Relaxed structures: amorphous SiO2/HfO2 with an oxide layer of 75% Sr and 25% Na

Each slab has the added oxide between SiO2 below and HfO2 above. Learned potentials melted, quenched and relaxed it. DFT then relaxed only its middle, for up to 12 steps.

A slab (Hf24Na2O103Si24Sr6), relaxed in r2SCAN:
159
Lattice="10.5 0 0 0 10.5 0 0 0 29" pbc="T T F"
O 0.985 2.749 5.314
O 1.237 5.369 5.441
O 4.037 5.784 5.512
O 2.121 0.061 5.688
O 10.129 0.573 5.689
O 2.299 7.861 5.666
O 9.185 4.072 5.896
Si 1.067 1.28 6.023
Si 0.334 4.105 6.011
O 6.572 4.59 6
Si 2.515 6.272 5.989
O 8.583 8.67 5.993
O 7.373 2.01 6.076
O 6.233 7.219 6.06
Si 5.492 5.781 6.326
Si 7.741 3.559 6.527
O 6.373 9.893 6.533
Si 1.964 9.177 6.563
Si 9.562 9.841 6.601
Si 7.108 8.425 6.692
Si 7.122 0.737 7.091
O 0.416 9.106 7.113
O 8.574 0.166 7.618
O 1.441 1.63 7.592
O 0.587 4.054 7.612
O 2.531 6.176 7.606
O 5.068 5.57 7.886
O 2.905 9.26 7.889
O 7.752 3.458 8.183
O 3.155 3.699 8.156
O 6.284 1.317 8.347
Si 1.657 3.068 8.328
O 7.347 8.009 8.252
Si 3.575 5.255 8.441
Si 3.551 9.99 9.141
Si 7.197 2.371 9.239
O 3.766 0.953 9.511
Si 7.459 7.414 9.742
O 7.006 5.846 9.796
O 1.293 2.891 9.911
O 8.31 1.528 10.008
O 3.519 5.687 9.975
O 4.046 8.797 10.043
O 8.999 7.634 10.176
O 6.403 3.255 10.349
O 6.433 8.158 10.747
Si 6.7 4.767 10.958
Si 1.142 2.256 11.429
Si 4.996 8.577 11.368
Si 8.751 0.926 11.464
Si 3.911 5.795 11.54
O 8.598 9.811 11.518
O 10.346 1.258 11.56
Si 9.447 8.396 11.574
O 5.281 4.933 11.732
O 0.44 8.642 11.944
O 2.435 1.511 11.974
Sr 4.796 1.686 11.967
O 7.969 4.827 11.953
O 4.25 7.291 12.052
O 10.483 5.767 12.208
O 5.102 9.829 12.317
O 2.682 5.189 12.359
O 0.723 3.4 12.528
O 7.788 1.491 12.613
O 8.579 7.448 12.675
Si 8.973 5.862 12.814
Si 1.17 4.919 12.948
Sr 1.731 10.06 13.344
Na 7.213 9.664 13.381
Sr 8.872 2.884 14.222
O 8.829 5.323 14.296
O 1.232 5.148 14.5
O 5.333 5.281 14.665
O 4.726 2.575 14.785
O 0.06 0.531 15.043
O 3.559 0.265 15.075
O 2.308 8.403 15.157
O 8.038 8.942 15.41
Si 5.348 3.948 15.538
Sr 3.123 6.074 15.515
Si 3.633 1.732 15.722
Sr 7.234 6.466 15.709
O 2.163 2.42 15.954
O 6.88 3.696 16.07
Sr 10.422 8.515 16.143
Na 0.098 4.844 16.314
O 9.517 2.942 16.649
Hf 3.296 9.295 16.557
Hf 0.438 1.457 16.674
O 4.21 4.16 16.68
O 5.485 8.906 16.86
Hf 7.389 9.818 16.977
O 6.662 1.185 17.128
O 9.343 6.431 17.078
O 4.064 1.53 17.304
O 1.659 10.236 17.315
O 2.813 7.547 17.605
O 9.162 0.594 17.658
Hf 7.783 2.888 17.775
O 1.777 4.851 17.861
O 5.668 6.405 17.868
Hf 3.131 3.342 18.185
O 8.752 8.639 18.271
O 1.421 2.079 18.6
O 5.783 3.207 18.655
O 7.903 4.714 18.82
Hf 5.41 8.223 18.848
Hf 8.989 6.614 18.931
O 4.028 9.903 18.876
Hf 5.519 1.128 18.951
Hf 2.291 6.303 19.098
O 6.718 9.849 19.086
Hf 2.187 0.358 19.262
Hf 5.847 5.137 19.347
O 3.788 4.773 19.456
Hf 8.96 10.326 19.467
O 7.603 1.722 19.631
O 0.385 6.965 19.656
O 0.381 10.139 19.724
O 3.74 1.905 19.776
O 7.119 7.16 19.779
O 3.962 7.316 19.866
O 2.107 0.702 21.38
O 5.615 0.706 21.378
O 9.117 0.705 21.374
O 2.104 5.954 21.382
O 5.614 5.959 21.378
O 9.111 5.958 21.384
O 2.109 3.226 21.58
O 5.612 3.23 21.57
O 9.11 3.233 21.572
O 2.119 8.479 21.577
O 5.619 8.482 21.569
O 9.122 8.48 21.577
Hf 0.358 2.112 21.863
Hf 3.862 2.115 21.865
Hf 7.363 2.114 21.859
Hf 0.368 7.363 21.87
Hf 3.868 7.365 21.864
Hf 7.368 7.365 21.864
Hf 2.11 4.697 22.965
Hf 5.613 4.699 22.959
Hf 9.11 4.698 22.965
Hf 2.119 9.948 22.965
Hf 5.621 9.947 22.96
Hf 9.121 9.951 22.961
O 0.363 0.737 23.335
O 3.865 0.739 23.334
O 7.372 0.739 23.329
O 0.362 5.987 23.342
O 3.861 5.989 23.331
O 7.359 5.991 23.337
O 0.356 3.546 23.392
O 3.864 3.55 23.39
O 7.36 3.548 23.388
O 0.373 8.795 23.397
O 3.874 8.798 23.392
O 7.368 8.798 23.39

A slab (Hf24Na2O103Si24Sr6), relaxed in r2SCAN:
159
Lattice="10.5 0 0 0 10.5 0 0 0 29" pbc="T T F"
O 5.09 1.649 5.334
O 2.459 2.173 5.349
O 3.092 10.142 5.316
O 7.808 2.2 5.599
O 2.63 7.328 5.623
Si 3.602 1.123 5.819
O 10.441 2.784 5.914
O 6.095 4.151 5.86
O 2.141 4.635 6.007
O 9.418 0.23 6.077
Si 6.279 2.517 6.051
O 0.182 6.115 6.069
Si 1.507 3.139 6.246
Si 3.26 8.761 6.167
Si 9.194 1.832 6.375
Si 1.749 6.162 6.399
O 4.846 8.746 6.39
O 8.343 5.433 6.506
O 9.32 8.074 6.634
O 6.265 6.781 6.806
Si 6.777 5.261 6.851
O 7.219 9.412 6.929
Si 9.443 6.507 7.005
Si 8.832 9.543 7.03
Si 6.088 8.315 7.296
O 3.617 1.126 7.45
O 6.202 2.205 7.65
O 2.619 8.9 7.644
O 1.699 2.822 7.841
O 8.988 1.961 8
O 1.749 6.509 8.007
O 6.53 4.688 8.351
Si 3.077 2.262 8.477
O 9.324 9.931 8.528
O 4.138 3.494 8.577
O 9.465 6.393 8.637
Si 5.746 3.326 8.728
Si 2.61 7.685 8.719
O 5.972 8.357 8.929
O 3.969 6.852 9.033
Si 8.975 0.855 9.214
Na 9.225 4.179 9.625
O 2.827 1.483 9.864
O 1.472 7.653 9.934
Si 10.372 7.264 10
Si 4.863 7.868 9.991
O 7.643 0.922 10.055
O 3.711 9.074 10.095
O 10.269 0.967 10.157
O 6.145 3.002 10.262
O 5.089 0.608 10.42
O 9.885 8.711 10.616
Si 3.458 0.169 10.691
Si 6.353 1.454 10.949
Si 0.189 10.134 11.023
O 10.195 6.128 11.107
O 1.782 10.026 11.06
O 5.186 7.259 11.404
O 8.594 4.211 11.777
Sr 6.349 5.16 12.135
O 3.667 0.134 12.338
Si 9.413 5.432 12.42
O 10.026 0.013 12.451
O 6.685 1.581 12.486
Sr 2.833 8.137 12.649
Na 8.821 2.306 13.048
O 8.409 6.466 13.13
O 3.802 2.605 13.324
O 0.138 4.896 13.346
Si 3.263 1.089 13.592
O 1.639 1.076 13.71
Si 0.387 0.054 13.87
O 0.787 9.001 14.062
O 2.617 4.752 14.223
O 5.24 4.75 14.195
Sr 8.424 8.571 14.327
Si 3.946 3.832 14.425
Si 1.047 4.796 14.683
O 3.976 0.483 14.871
O 9.802 0.657 14.862
O 3.127 8.182 14.975
Sr 6.357 1.352 15.077
O 6.181 9.196 15.189
O 8.188 2.805 15.387
O 0.742 3.454 15.535
O 0.893 6.119 15.585
O 4.078 3.094 15.868
Hf 1.311 8.1 15.991
Hf 4.43 9.333 16.034
Hf 9.761 2.262 16.277
O 9.857 8.613 16.323
Sr 5.949 5.894 16.384
O 2.175 9.768 16.993
O 4.501 7.685 17.239
O 4.844 0.477 17.452
O 7.449 0.45 17.633
O 10.174 0.66 17.602
Hf 3.923 2.273 17.726
O 7.579 7.802 17.672
Hf 8.828 9.483 17.83
O 9.857 3.45 17.881
O 1.757 7.31 17.868
Sr 1.502 4.663 17.992
O 6.922 4.402 18.058
O 3.999 4.231 18.278
O 2.187 1.897 18.541
Hf 1.333 0.051 18.579
Hf 3.627 7.711 19.015
O 10.342 9.113 19.142
Hf 6.197 0.434 19.182
Hf 8.66 4.227 19.184
O 10.154 5.724 19.296
O 5.172 2.243 19.352
Hf 6.703 7.665 19.426
O 5.189 9.122 19.413
Hf 5.606 4.319 19.524
O 5.108 6.339 19.466
Hf 0.652 7.33 19.594
O 2.419 9.229 19.818
O 7.714 9.473 19.828
O 7.797 2.61 19.948
O 2.432 6.236 19.932
O 7.618 5.9 19.987
O 1.166 0.709 21.525
O 6.415 0.704 21.537
O 1.161 4.205 21.526
O 6.411 4.199 21.539
O 1.163 7.706 21.527
O 6.412 7.695 21.539
O 3.695 0.704 21.721
O 8.943 0.702 21.731
O 3.691 4.208 21.723
O 8.938 4.199 21.739
O 3.692 7.706 21.723
O 8.941 7.701 21.734
Hf 7.826 2.449 22.026
Hf 2.577 2.455 22.005
Hf 2.576 5.956 22.007
Hf 7.826 5.95 22.025
Hf 2.578 9.456 22.007
Hf 7.83 9.451 22.021
Hf 5.161 0.702 23.118
Hf 10.418 0.703 23.116
Hf 5.159 4.203 23.12
Hf 10.418 4.2 23.118
Hf 5.16 7.702 23.12
Hf 10.416 7.702 23.117
O 6.456 2.449 23.498
O 1.213 2.455 23.483
O 4.014 2.455 23.534
O 6.457 5.948 23.498
O 1.212 5.953 23.484
O 4.014 5.957 23.539
O 9.272 5.953 23.547
O 1.212 9.458 23.482
O 4.013 9.454 23.542
O 6.456 9.452 23.488
O 9.27 9.454 23.547
O 9.271 2.449 23.551

A slab (Hf24Na2O103Si24Sr6), relaxed in r2SCAN:
159
Lattice="10.5 0 0 0 10.5 0 0 0 29" pbc="T T F"
O 4.387 8.602 5.319
O 2.157 7.042 5.459
O 7.006 9.18 5.484
O 1.742 9.541 5.537
O 4.971 0.527 5.729
O 9.665 8.575 5.746
Si 2.89 8.423 5.894
Si 5.517 9.542 6.035
O 10.315 5.756 6.138
O 5.868 2.868 6.173
O 2.182 4.626 6.198
O 7.888 6.806 6.242
O 10.125 0.453 6.266
O 8.047 4.34 6.343
Si 8.16 8.385 6.317
Si 1.388 6 6.436
Si 0.329 9.527 6.356
O 3.144 2.26 6.481
Si 4.702 1.822 6.64
O 0.4 2.81 6.657
Si 8.85 5.644 6.807
Si 1.938 3.24 6.961
Si 7.188 3.207 7.065
Si 9.874 1.693 7.238
O 8.286 2.009 7.221
O 3.113 8.473 7.511
O 5.635 9.435 7.649
O 8.072 8.752 7.912
O 0.643 9.047 7.894
O 1.496 6.551 7.967
O 4.987 1.571 8.233
O 8.966 5.626 8.43
Si 1.843 8.073 8.435
O 1.97 3.516 8.546
O 6.578 3.609 8.535
O 10.328 1.296 8.723
Si 6.776 9.222 8.775
O 7.098 0.178 9.38
Si 5.57 2.588 9.356
Si 2.61 3.066 9.939
O 4.207 3.317 9.928
O 6.342 8.129 9.876
Si 9.21 6.055 9.995
O 2.136 8.239 9.97
Si 0.427 1.02 10.187
O 9.532 7.621 10.247
O 2.037 1.54 10.261
O 0.229 9.977 10.511
O 0.052 5.278 10.562
O 6.108 1.9 10.694
O 7.964 5.511 10.914
Si 7.004 0.456 11.012
O 2.211 3.982 11.216
Si 9.636 8.96 11.204
O 8.172 9.651 11.244
O 10.186 1.894 11.322
O 4.283 7.686 11.289
Si 5.792 8.349 11.403
Si 2.688 7.995 11.466
O 5.735 10.001 11.621
Si 1.21 5.177 11.657
Na 3.694 0.426 11.762
O 2.108 6.506 11.884
O 7.738 1.231 12.313
Si 8.064 5.077 12.501
O 2.494 9.171 12.487
Si 9.126 2.047 12.563
O 8.823 3.634 12.57
O 6.441 7.588 12.628
Sr 4.719 5.616 12.677
O 10.03 8.74 12.724
O 9.159 6.154 13.123
O 0.802 4.707 13.177
O 6.776 4.832 13.401
Sr 7.849 9.37 13.759
O 9.668 1.623 13.993
Na 1.237 2.55 14.038
Si 10.33 5.64 14.126
Sr 1.062 9.253 14.438
O 3.77 5.979 14.806
O 0.768 6.712 14.913
O 5.803 9.633 15.088
Sr 7.845 3.14 15.319
O 9.521 4.988 15.368
O 1.922 0.845 15.522
O 9.118 8.569 15.835
O 1.762 3.682 16.013
O 5.502 2.216 16.096
Sr 5.545 7.377 16.073
Hf 2.471 5.554 16.152
O 7.954 0.835 16.51
Hf 5.983 0.253 16.594
Hf 9.446 6.754 16.582
O 7.575 6.093 16.882
Hf 1.647 1.956 16.99
O 0.688 9.088 17.233
O 0.707 5.991 17.39
O 3.385 7.119 17.37
Hf 9.307 10.059 17.361
O 3.923 4.741 17.502
O 7.071 9.162 17.492
O 4.089 9.878 17.584
O 10.363 1.307 17.684
Hf 5.185 3.14 17.805
O 7.185 3.676 17.816
Hf 2.36 8.741 18.131
O 3.305 2.06 18.23
O 5.847 1.449 18.693
O 9.034 7.038 18.724
Hf 7.419 5.393 18.807
O 5.933 6.921 18.956
Hf 3.844 5.938 19.168
Hf 4.122 0.511 19.274
Sr 8.327 1.983 19.302
Hf 0.464 5.933 19.341
Hf 7.2 8.521 19.281
O 8.843 9.848 19.374
O 2.053 7.283 19.502
O 5.505 4.528 19.632
O 9.212 4.597 19.674
O 2.14 4.761 19.682
O 2.379 9.996 19.676
O 5.647 9.63 19.829
O 0.424 0.687 21.367
O 3.923 0.681 21.368
O 7.417 0.685 21.371
O 0.415 5.936 21.372
O 3.916 5.936 21.373
O 7.418 5.933 21.372
O 0.416 3.41 21.566
O 3.919 3.408 21.559
O 7.414 3.407 21.563
O 0.413 8.659 21.566
O 3.917 8.657 21.569
O 7.421 8.655 21.56
Hf 2.167 4.525 21.852
Hf 5.666 4.527 21.854
Hf 9.165 4.525 21.854
Hf 2.166 9.773 21.851
Hf 5.67 9.773 21.852
Hf 9.166 9.775 21.851
Hf 0.418 1.938 22.952
Hf 3.919 1.937 22.95
Hf 7.415 1.94 22.954
Hf 0.412 7.188 22.957
Hf 3.914 7.187 22.959
Hf 7.417 7.189 22.956
O 2.171 0.642 23.323
O 5.67 0.644 23.325
O 9.171 0.648 23.319
O 2.164 5.891 23.328
O 5.663 5.895 23.329
O 9.164 5.895 23.327
O 2.171 3.083 23.375
O 5.664 3.088 23.382
O 9.165 3.088 23.381
O 2.16 8.334 23.381
O 5.669 8.336 23.38
O 9.162 8.339 23.387

A slab (Hf24Na2O103Si24Sr6), relaxed in r2SCAN:
159
Lattice="10.5 0 0 0 10.5 0 0 0 29" pbc="T T F"
O 2.104 0.169 5.419
O 1.002 2.716 5.356
O 2.278 7.878 5.378
O 9.487 4.816 5.473
O 1.642 5.239 5.485
O 3.65 2.209 5.621
O 10.461 9.365 5.681
Si 0.465 4.179 5.898
Si 2.14 1.703 5.971
Si 1.547 9.244 5.96
O 7.857 9.764 6.027
O 6.905 5.936 6.121
O 4.192 6.049 6.063
Si 2.596 6.413 6.083
O 9.032 7.354 6.064
O 5.622 3.816 6.22
Si 8.516 5.862 6.334
O 6.033 1.217 6.393
Si 9.152 8.893 6.492
Si 4.952 2.414 6.569
Si 5.515 5.344 6.736
Si 6.982 0.121 7.095
O 0.287 3.91 7.488
O 2.01 1.713 7.607
O 2.138 6.531 7.638
O 1.738 9.137 7.563
O 8.753 5.523 7.898
O 6.092 9.52 7.925
O 8.085 0.843 8.079
O 4.447 2.524 8.119
O 9.304 9.105 8.127
O 5.449 5.414 8.372
O 3.814 0.083 8.487
Si 2.284 7.912 8.46
Si 3.244 1.565 8.649
Si 9.769 4.477 8.588
O 3.886 8.082 8.709
Si 4.805 9.402 8.896
Si 8.683 10.222 9.07
O 9.158 3.277 9.464
O 0.115 5.417 9.617
O 1.324 7.905 9.705
Si 5.648 5.025 9.957
O 2.654 1.894 10.098
O 6.938 4.061 10.182
O 4.206 4.407 10.416
O 5.096 9.434 10.51
O 8.359 10.017 10.525
Si 8.353 3.61 10.877
O 5.943 6.219 11.035
Si 0.303 5.408 11.229
Si 1.289 8.176 11.285
O 1.766 4.743 11.487
O 0.521 9.549 11.56
Si 2.61 1.671 11.706
O 8.24 2.267 11.711
O 9.415 4.63 11.705
O 2.856 8.305 11.673
Si 3.332 4.48 11.803
O 0.402 6.926 11.85
Si 4.067 9.37 11.862
O 3.495 0.377 12.03
O 1.116 1.491 12.296
Sr 7.248 8.964 12.336
O 3.338 2.946 12.419
Si 5.822 5.691 12.655
O 4.127 5.479 12.806
Si 0.443 0.066 12.86
O 6.478 4.296 13
O 9.359 0.313 13.078
O 4.947 9.007 13.106
Si 8.194 1.505 13.165
O 6.865 0.63 13.352
O 6.384 6.93 13.507
Na 5.317 2.333 13.747
Na 10.376 3.615 14.072
O 1.188 9.948 14.091
O 8.492 2.418 14.434
O 1.064 5.297 14.526
Hf 4.946 7.827 14.917
O 3.083 7.714 15.052
Sr 0.652 7.456 15.236
Sr 7.194 4.287 15.547
Sr 2.998 4.835 15.698
Sr 7.686 0.099 15.846
O 5.401 6.153 15.927
Sr 2.756 10.153 15.886
O 5.035 2.94 15.968
O 5.258 9.425 16.017
O 9.493 9.073 16.285
O 8.949 3.944 17.422
O 1.36 3.948 17.528
O 1.471 8.527 17.462
O 1.223 0.942 17.622
O 9.152 1.032 17.637
O 3.964 0.763 17.696
O 6.488 0.866 17.776
O 6.654 7.986 17.805
Hf 5.19 2.53 17.909
O 6.391 4.382 17.853
Hf 10.385 9.817 17.853
Hf 5.397 6.227 17.954
Hf 10.353 2.677 18.065
O 3.777 5.096 18.092
O 4.074 7.775 18.189
Hf 5.184 9.589 18.213
O 8.908 6.178 19.148
Hf 2.328 4.373 19.214
Hf 7.929 4.401 19.199
Hf 2.357 8.091 19.241
O 8.941 9.529 19.241
Hf 2.557 0.956 19.261
Hf 7.836 0.963 19.326
O 3.656 2.717 19.252
Hf 7.872 7.804 19.378
O 9.031 2.679 19.643
O 3.655 9.736 19.601
O 6.474 2.591 19.692
O 1.57 6.238 19.695
O 1.117 9.733 19.738
O 1.145 2.631 19.762
O 6.38 6.207 19.778
O 6.45 9.735 19.794
O 2.366 0.942 21.417
O 7.613 0.938 21.405
O 2.369 4.439 21.423
O 7.616 4.444 21.407
O 2.366 7.934 21.416
O 7.614 7.936 21.411
O 5.086 0.93 21.605
O 10.341 0.94 21.606
O 5.091 4.433 21.614
O 10.342 4.437 21.611
O 5.09 7.931 21.611
O 10.341 7.938 21.605
Hf 0.959 2.688 21.905
Hf 6.202 2.682 21.889
Hf 0.96 6.188 21.902
Hf 6.208 6.183 21.899
Hf 0.957 9.687 21.896
Hf 6.203 9.683 21.894
Hf 3.622 0.929 23.002
Hf 8.869 0.937 22.99
Hf 3.625 4.43 23.007
Hf 8.869 4.437 22.994
Hf 3.622 7.929 23.002
Hf 8.872 7.937 22.993
O 2.33 2.682 23.38
O 4.773 2.677 23.424
O 7.577 2.689 23.356
O 10.017 2.686 23.426
O 2.33 6.189 23.379
O 4.773 6.179 23.429
O 7.579 6.188 23.373
O 10.019 6.189 23.42
O 2.33 9.687 23.368
O 4.773 9.679 23.427
O 7.578 9.693 23.363
O 10.019 9.687 23.419

A slab (Hf24Na2O103Si24Sr6), relaxed in r2SCAN:
159
Lattice="10.5 0 0 0 10.5 0 0 0 29" pbc="T T F"
O 3.56 4.599 5.272
O 1.228 3.155 5.475
O 6.222 5.467 5.526
O 5.62 2.829 5.598
O 1.014 5.761 5.625
O 0.452 0.403 5.87
Si 5.069 4.354 5.919
Si 2.032 4.522 5.924
O 8.871 6.285 5.94
O 6.392 0.08 5.983
O 6.923 8.059 6.048
O 0.21 8.219 6.13
Si 7.275 6.494 6.281
Si 0.953 1.858 6.436
Si 10.4 6.647 6.426
Si 6.131 1.59 6.55
Si 10.399 9.663 6.802
Si 7.186 9.444 6.862
O 2.431 1.623 7.045
O 8.786 9.761 6.973
O 7.603 1.926 7.11
O 10.278 2.245 7.49
O 4.848 4.446 7.525
O 2.263 4.556 7.536
O 5.017 1.381 7.704
O 8.531 4.134 7.865
O 7.056 6.276 7.873
Si 8.781 2.547 7.997
O 0.083 6.417 8.036
Si 3.51 1.493 8.238
O 0.661 9.747 8.248
O 6.623 9.384 8.397
Si 3.548 4.322 8.495
Si 7.683 5.137 8.804
O 3.064 0.186 9.047
O 3.448 2.837 9.142
O 8.688 1.883 9.44
Si 9.84 6.823 9.441
O 8.898 8.191 9.39
O 3.833 5.474 9.575
Si 1.553 10.252 9.572
O 6.635 4.28 9.682
Si 7.43 8.85 9.726
O 8.746 5.717 9.859
O 0.79 0.922 10.465
O 0.532 6.728 10.502
O 6.447 7.888 10.571
Si 8.024 1.268 10.75
O 1.788 9.165 10.744
O 7.76 10.156 10.688
O 6.684 2.049 11.127
Si 3.976 5.098 11.133
Si 6.455 3.679 11.198
O 4.847 3.784 11.497
O 2.477 4.661 11.47
O 4.154 8.736 11.64
O 9.119 1.488 11.919
O 4.734 6.283 11.945
Si 5.447 7.782 11.879
Si 0.245 1.319 11.964
Si 0.483 6.727 12.13
Si 2.615 8.776 12.099
O 7.225 4.415 12.341
O 0.959 2.666 12.487
O 1.943 7.359 12.571
O 9.631 7.378 12.598
Si 1.709 4.098 12.766
O 0.5 5.221 12.845
O 0.284 0.184 13.131
O 6.242 8.126 13.2
Sr 8.428 9.222 13.281
O 2.545 9.705 13.441
O 2.661 4.059 14.027
Sr 8.736 5.248 13.961
Sr 5.288 4.706 14.183
Si 1.221 10.049 14.377
O 0.474 8.657 14.795
Na 2.258 6.421 15.087
O 7.192 4.118 15.339
O 8.223 7.23 15.326
O 1.297 0.498 15.645
Na 6.595 1.917 15.596
Sr 5.839 8.504 15.689
O 4.464 6.186 15.819
Sr 1.685 2.924 15.931
O 8.268 9.939 15.903
O 4.853 0.365 16
Hf 9.542 8.356 16.16
O 0.635 5.056 16.268
Sr 7.836 5.434 17.274
O 9.939 6.999 17.699
O 6.148 7.111 17.735
O 9.906 1.605 17.761
O 2.683 1.738 17.779
O 6.569 1.672 17.799
Hf 4.481 5.907 17.784
O 2.655 7.04 17.777
O 9.962 9.547 17.788
O 2.859 9.703 17.796
O 6.337 9.669 17.849
Hf 4.611 0.391 17.883
Hf 8.102 0.228 17.98
Hf 1.153 0.247 18.106
O 2.954 4.465 18.063
Hf 1.153 5.682 18.053
O 5.657 4.373 18.328
O 8.256 3.942 19.07
O 0.812 4.029 19.207
Hf 6.488 2.928 19.332
Hf 9.761 2.758 19.404
Hf 2.697 2.926 19.356
Hf 9.799 8.123 19.444
Hf 6.351 8.235 19.378
Hf 2.881 8.328 19.387
O 8.145 9.382 19.486
O 1.095 9.372 19.619
O 4.597 9.422 19.582
O 4.552 1.926 19.681
O 1.134 1.541 19.821
O 8.12 1.476 19.848
O 4.497 6.827 19.778
O 1.006 6.802 19.863
O 8.091 6.913 19.866
O 2.817 2.743 21.498
O 6.32 2.747 21.495
O 9.811 2.75 21.499
O 2.833 7.993 21.491
O 6.326 7.996 21.491
O 9.819 7.997 21.497
O 2.822 0.217 21.687
O 6.326 0.221 21.686
O 9.824 0.22 21.689
O 2.825 5.465 21.691
O 6.325 5.468 21.693
O 9.825 5.471 21.701
Hf 1.073 1.333 21.98
Hf 4.574 1.335 21.976
Hf 8.073 1.339 21.978
Hf 1.078 6.581 21.98
Hf 4.577 6.584 21.977
Hf 8.074 6.587 21.983
Hf 2.823 3.997 23.083
Hf 6.322 3.997 23.083
Hf 9.821 3.998 23.087
Hf 2.828 9.246 23.076
Hf 6.326 9.249 23.075
Hf 9.825 9.25 23.081
O 1.082 7.952 23.447
O 4.581 7.954 23.449
O 1.067 2.701 23.453
O 4.572 2.704 23.45
O 8.066 2.705 23.456
O 1.077 5.143 23.513
O 4.571 5.147 23.509
O 8.072 5.148 23.513
O 8.071 7.956 23.455
O 1.075 10.393 23.506
O 4.575 10.396 23.501
O 8.077 10.399 23.503

A slab (Hf24Na2O103Si24Sr6), relaxed in r2SCAN:
159
Lattice="10.5 0 0 0 10.5 0 0 0 29" pbc="T T F"
O 8.038 7.598 5.332
O 1.297 8.131 5.418
O 9.515 9.741 5.355
O 1.614 5.299 5.535
O 1.598 0.231 5.582
O 8.597 4.931 5.718
O 2.584 2.646 5.831
O 6.602 9.758 5.811
Si 0.568 9.525 5.915
Si 8.099 9.102 5.962
O 4.185 0.449 6.293
O 0.085 3.268 6.33
Si 1.607 3.85 6.339
Si 8.619 6.443 6.296
Si 1.216 6.733 6.258
Si 2.69 1.112 6.414
O 10.165 6.702 6.697
Si 9.147 3.828 6.793
O 7.977 2.748 6.959
Si 5.559 10.349 6.951
O 0.426 9.484 7.541
O 2.138 6.81 7.593
O 8.351 9.051 7.574
O 6.371 1.012 7.698
O 7.773 6.522 7.669
O 2.039 4.202 7.858
O 2.243 1.185 7.984
O 9.152 0.88 8.159
Si 7.746 1.691 8.155
O 5.19 9.317 8.182
O 9.245 4.48 8.301
Si 9.56 9.828 8.329
Si 2.451 5.575 8.606
Si 8.066 5.465 8.849
O 6.657 4.666 8.928
O 4.051 5.562 8.851
O 4.368 1.814 9.219
Si 2.831 1.509 9.465
O 7.234 2.251 9.583
Si 5.291 5.021 9.824
O 9.578 9.292 9.839
Si 5.565 9.378 9.777
O 1.589 5.424 9.987
Na 0.256 7.319 10.097
O 2.007 2.73 10.226
O 6.984 8.637 10.245
Si 5.707 2.044 10.276
O 8.697 5.963 10.287
O 2.624 0.233 10.439
O 5.743 0.327 10.419
O 5.031 3.586 10.517
O 4.323 8.648 10.507
Si 1.31 4.025 10.849
O 10.193 3.854 11.016
Si 8.369 9.216 10.959
O 5.397 5.997 11.067
O 1.746 8.367 11.24
Si 2.995 9.322 11.167
O 8.123 0.211 11.499
Si 9.21 5.047 11.595
O 6.154 2.09 11.972
O 8.843 8.256 12.124
O 1.924 4.361 12.363
Si 7.009 0.837 12.494
Na 4.346 4.295 12.471
O 10.345 5.92 12.455
Sr 6.767 7.032 12.521
O 8.003 4.763 12.565
O 3.411 9.65 12.739
O 6.007 10.199 13.119
Sr 0.584 8.443 13.256
Si 0.874 5.076 13.469
O 7.965 1.323 13.751
Si 4.553 9.983 13.827
O 0.215 3.947 14.376
O 1.484 6.28 14.355
O 10.442 10.494 14.418
Sr 8.293 3.636 14.73
Si 8.97 0.531 14.815
O 3.908 0.564 14.862
O 4.91 8.759 14.872
O 6.563 6.698 14.99
O 8.17 9.642 15.26
Sr 1.169 2.013 15.633
O 3.712 5.29 15.726
O 9.227 1.648 15.941
O 2.377 8.452 15.872
Hf 6.755 8.507 16.046
Hf 5.539 5.605 16.263
Hf 2.225 6.57 16.261
O 6.669 4.09 16.51
Hf 3.741 9.788 16.489
Sr 10.063 9.14 16.936
O 5.757 10.086 16.942
O 2.324 0.473 17.161
O 8.04 7.55 17.244
O 0.514 6.841 17.257
O 5.425 7.247 17.463
O 1.577 3.611 17.823
O 2.875 6.913 18.302
O 7.907 10.19 18.272
O 0.249 0.158 18.674
O 3.994 9.525 18.673
Sr 6.996 3.591 18.807
O 4.447 4.888 18.846
Hf 5.89 10.4 18.935
O 4.037 1.721 19.034
O 9.202 2.468 18.982
Hf 2.267 0.203 19.149
O 9.483 5.45 19.123
Hf 3.129 3.438 19.23
Hf 0.122 3.769 19.202
Hf 0.947 7.055 19.186
Hf 8.169 7.069 19.161
Hf 4.691 6.891 19.265
O 9.736 8.212 19.376
Hf 9.04 0.558 19.503
O 6.806 1.479 19.843
O 6.618 5.792 19.761
O 6.411 8.579 19.775
O 1.509 2.098 19.884
O 1.559 5.175 19.893
O 1.708 8.824 19.859
O 2.907 0.08 21.44
O 8.158 0.079 21.444
O 2.905 3.579 21.442
O 8.157 3.579 21.446
O 2.908 7.079 21.439
O 8.159 7.078 21.444
O 0.379 0.079 21.632
O 5.63 0.08 21.636
O 0.378 3.58 21.637
O 5.628 3.577 21.636
O 0.379 7.08 21.636
O 5.632 7.078 21.635
Hf 1.493 1.831 21.923
Hf 6.745 1.829 21.928
Hf 1.493 5.331 21.922
Hf 6.744 5.327 21.927
Hf 1.495 8.829 21.921
Hf 6.746 8.829 21.926
Hf 4.158 0.077 23.026
Hf 9.41 0.078 23.027
Hf 4.157 3.577 23.026
Hf 9.408 3.578 23.03
Hf 4.158 7.078 23.023
Hf 9.409 7.079 23.029
O 0.056 1.827 23.45
O 2.862 1.831 23.398
O 8.114 1.831 23.403
O 2.861 5.334 23.397
O 5.303 5.327 23.448
O 8.112 5.33 23.402
O 0.056 8.829 23.449
O 2.863 8.832 23.396
O 5.304 8.827 23.449
O 8.113 8.832 23.401
O 5.304 1.828 23.453
O 0.055 5.329 23.451
